Triclinic Sc2Cl2I3Br from first principles

Sc2Cl2I3Br was modelled from ScClI2 (C2/m; itself a constructed crystal) by replacing 25% of the I by Br in an ordered pattern.

Structure relaxed by HSE06+D3 in the program VASP. Relaxed separately: r2SCAN+D3(BJ) (our DFT code) and the machine-learned potential PET-MAD-S 1.6+D3(BJ).

Computing times, on virtual CPUs of a shared AMD EPYC server
Method | k-points | One run
HSE06+D3 (VASP) | 2×2×2 | not given
r2SCAN+D3(BJ) (our DFT code) | 4×4×4 | 1.8 min on 1 CPU
PET-MAD-S 1.6+D3(BJ) | n/a | under 1 s on 1 CPU
One run is the wall time to compute the 8-atom cell from scratch, at fixed geometry with those k-points, plus any analysis of its bands, orbitals and charges, which differs between methods. Semilocal runs correct the energies, forces and stresses of HSE06+D3 (VASP) for a coarse k-mesh, and a single run's time leaves them out.

Spin-orbit coupling is left out of the properties listed below, though the crystal holds I. The formation energy's elemental references include the Br2 molecule and the I2 molecule. HSE06+D3 (VASP): In tests on layered crystals, this functional mostly had a layer's own lattice within 1%, but put the layers 2 to 3% too far apart. The HSE06+D3 k-mesh is coarse, which can put its gap about 0.1 eV off.

{"space_group": "P1 (No. 1)", "abc_angstrom": [6.747, 6.887, 7.276], "angles": [101.14, 96.01, 117.55], "sites": [["Cl", "1a", 0.8171, 0.8055, 0.8063], ["Cl", "1a", 0.1816, 0.1894, 0.2059], ["Sc", "1a", 0.8381, 0.1569, 0.0042], ["Sc", "1a", 0.1645, 0.842, 0.0041], ["Br", "1a", 0.561, 0.9377, 0.2164], ["I", "1a", 0.4316, 0.0686, 0.7522], ["I", "1a", 0.0917, 0.4201, 0.7634], ["I", "1a", 0.9145, 0.5798, 0.2475]]}

At 0 K, HSE06+D3 finds no imaginary vibration at the zone centre.

Band gap (eV): HSE06+D3 gives 3.44, r2SCAN+D3(BJ) gives 2.49
Formation energy (eV/atom): r2SCAN+D3(BJ) gives −2.045, PET-MAD-S 1.6+D3(BJ) gives −2.049
Volume per atom (Å³): HSE06+D3 gives 35.84, r2SCAN+D3(BJ) gives 34.33, PET-MAD-S 1.6+D3(BJ) gives 34.32
Bulk modulus (GPa): PET-MAD-S 1.6+D3(BJ) gives 12

In HSE06+D3 the gap is nearly direct; the valence edge is mainly I p. LDA in the program GPAW disagrees on the volume per atom, giving 31.43 Å³.